Relaxed surfaces of NaClSe2Hf8Si8As4Cu4Te2 (I4/mmm)

Miller indices refer to the conventional cell with roughly a = 3.6 Å, c = 83.6 Å. A slab's termination, or an adsorbate's site, needn't be the most stable one. Unless it was free, the lattice is the bulk crystal's, which may come from another functional.

A (103) slab (12 As, 3 Cl, 12 Cu, 24 Hf, 3 Na, 6 Se, 24 Si and 6 Te atoms), relaxed in r2SCAN+rVV10 with the first 34 atoms held:
90
Lattice="3.6081 0 0 -1.804 42.1885 0 0 0 25.531" pbc="T T F"
Se 0 2.08 10.874
Cu 1.804 30.074 10.857
As 0 31.782 11.078
Te 1.804 18.505 11.18
Si 1.804 5.26 11.286
Si 1.804 34.845 11.475
Hf 0 7.357 11.557
Hf 0 36.935 11.745
Hf 1.804 22.998 11.761
Cu 1.804 10.032 11.903
Si 0 25.07 12.029
As 0 11.743 12.124
Cl 0 41.031 12.275
As 1.804 28.132 12.425
Si 1.804 14.804 12.52
Cu 0 29.842 12.646
Hf 1.804 2.94 12.805
Hf 0 16.877 12.788
Hf 1.804 32.518 12.993
Si 0 5.029 13.075
Si 0 34.614 13.264
Te 0 21.369 13.37
As 1.804 8.092 13.471
Cu 0 9.8 13.692
Se 1.804 37.794 13.675
Si 1.804 24.839 13.818
Hf 1.804 12.468 14.037
Hf 0 26.943 14.091
Na 1.804 40.8 14.064
Si 0 14.572 14.309
Cu 1.804 29.611 14.436
Se 0 1.618 14.453
As 0 31.319 14.657
Te 1.804 18.042 14.758
Te 1.804 18.468 7.29
As 0 32.177 7.463
Cl 1.804 1.648 7.679
Si 1.804 5.757 7.779
Si 1.804 35.289 7.981
Hf 0 7.823 8.155
As 0 11.963 8.293
Cu 1.804 10.424 8.409
Hf 1.804 23.604 8.434
Si 0 25.581 8.527
Hf 0 37.193 8.459
As 1.804 28.77 8.696
Cu 0 30.32 8.997
Si 1.804 15.188 9.055
Hf 0 17.304 9.203
Hf 1.804 3.416 9.269
Hf 1.804 32.815 9.301
Si 0 5.506 9.44
Te 0 21.777 9.635
Si 0 34.981 9.683
As 1.804 8.522 9.924
Se 1.804 38.393 10.045
Cu 0 10.288 10.148
Si 1.804 25.413 10.238
Hf 1.804 12.826 10.363
Hf 0 27.579 10.456
Na 1.804 41.405 10.465
Si 0 14.988 10.688
Si 1.804 4.86 14.913
Si 1.804 34.328 15.129
Hf 0 7.026 15.236
Cu 1.804 9.563 15.447
Hf 1.804 22.486 15.439
Hf 0 36.528 15.453
Si 0 24.606 15.649
As 0 11.32 15.673
Cl 0 40.455 15.941
As 1.804 27.786 16.036
Si 1.804 14.29 16.144
Hf 0 16.309 16.245
Hf 1.804 2.504 16.376
Cu 0 29.598 16.367
Si 0 4.697 16.546
Hf 1.804 32.01 16.473
Si 0 34.068 16.779
Cu 0 9.439 17.215
Te 0 21.115 17.208
Se 1.804 37.231 17.159
As 1.804 7.899 17.302
Si 1.804 24.505 17.349
Hf 0 26.514 17.438
Hf 1.804 11.978 17.458
Na 1.804 40.822 17.696
Si 0 14.098 17.823
Cu 1.804 29.573 17.852
Se 0 1.517 17.995

A (107) slab (16 As, 4 Cl, 16 Cu, 32 Hf, 4 Na, 8 Se, 32 Si and 8 Te atoms), relaxed in r2SCAN+rVV10 with the first 45 atoms held:
120
Lattice="3.6081 0 0 -1.804 43.7042 0 0 0 28.7519" pbc="T T F"
Te 1.804 14.884 11.9
Hf 0 34.015 12.021
Si 1.804 21.743 12.086
Se 1.804 41.393 12.364
As 1.804 4.237 12.455
Hf 1.804 29.454 12.529
Si 1.804 11.014 12.616
Hf 0 23.775 12.699
Cu 0 5.886 12.953
Si 0 31.477 13.139
Hf 0 13.015 13.22
Hf 1.804 19.221 13.209
Cl 0 37.97 13.215
Si 1.804 0.759 13.29
Cu 1.804 26.35 13.476
Hf 1.804 8.461 13.73
Si 0 21.222 13.813
Hf 0 2.782 13.901
As 0 27.999 13.974
Se 1.804 34.547 14.066
Si 0 10.493 14.343
Hf 0 41.925 14.408
Te 0 17.352 14.529
Cu 1.804 5.365 14.68
As 1.804 24.177 14.705
Si 1.804 30.956 14.867
Na 1.804 37.449 14.942
Si 0 0.237 15.017
As 0 7.016 15.179
Cu 0 25.829 15.203
Te 1.804 13.842 15.354
Si 1.804 20.701 15.54
Hf 0 32.973 15.475
Se 1.804 40.351 15.818
As 1.804 3.195 15.91
Hf 1.804 28.411 15.983
Si 1.804 9.971 16.071
Hf 0 22.732 16.153
Cu 0 4.844 16.407
Si 0 30.435 16.594
Hf 0 11.972 16.674
Hf 1.804 18.179 16.663
Cl 0 36.928 16.669
Si 0 43.42 16.744
Cu 1.804 25.307 16.931
Te 0 20.898 7.435
As 1.804 26.565 7.649
Cl 0 37.285 7.644
Na 1.804 39.25 7.82
Hf 1.804 0.144 7.937
Cu 1.804 7.544 8.044
Te 1.804 15.402 8.01
Si 1.804 33.035 8.027
As 0 9.034 8.09
Si 0 2.105 8.201
Cu 0 27.946 8.395
Si 1.804 22.844 8.678
As 1.804 5.271 8.811
Hf 0 34.947 8.804
Se 1.804 42.051 8.876
Hf 0 25.014 9.191
Hf 1.804 30.492 9.175
Si 1.804 11.945 9.288
Cu 0 6.799 9.519
Hf 1.804 20.41 9.729
Si 0 32.489 9.659
Hf 0 14.014 9.754
Si 1.804 1.811 9.874
Cu 1.804 27.362 10.03
Hf 1.804 9.407 10.222
Hf 0 3.898 10.404
Si 0 22.361 10.389
As 0 29.075 10.523
Se 1.804 35.707 10.65
Si 0 11.5 10.871
Te 0 18.464 10.941
Hf 0 42.976 11.032
Cu 1.804 6.342 11.181
As 1.804 25.193 11.2
Si 1.804 31.997 11.438
Si 0 1.279 11.603
Na 1.804 38.583 11.581
As 0 8.04 11.728
Cu 0 26.864 11.747
Hf 1.804 7.386 17.121
Si 0 20.199 17.235
Hf 0 1.78 17.364
Se 1.804 33.511 17.411
As 0 27.017 17.48
Si 0 9.392 17.721
Hf 0 40.776 17.938
Cu 1.804 4.325 18.106
Te 0 16.25 18.144
As 1.804 23.17 18.164
Si 1.804 29.923 18.262
Si 1.804 42.922 18.49
As 0 5.98 18.584
Na 1.804 36.25 18.62
Cu 0 24.892 18.665
Hf 0 32.007 18.918
Te 1.804 12.705 19.023
Si 1.804 19.771 18.992
Se 1.804 39.454 19.233
As 1.804 2.423 19.543
Si 1.804 8.748 19.536
Hf 0 21.761 19.481
Hf 1.804 27.314 19.48
Hf 0 10.682 19.999
Hf 1.804 17.432 19.987
Si 0 29.568 20.008
Cu 0 4.022 20.123
Cl 0 34.26 20.094
Si 0 42.531 20.136
Cu 1.804 24.385 20.274
Hf 0 0.795 20.521
Hf 1.804 6.215 20.492
Si 0 19.317 20.688
As 0 25.771 21.026
Se 1.804 31.214 21.061
Si 0 8.296 21.173
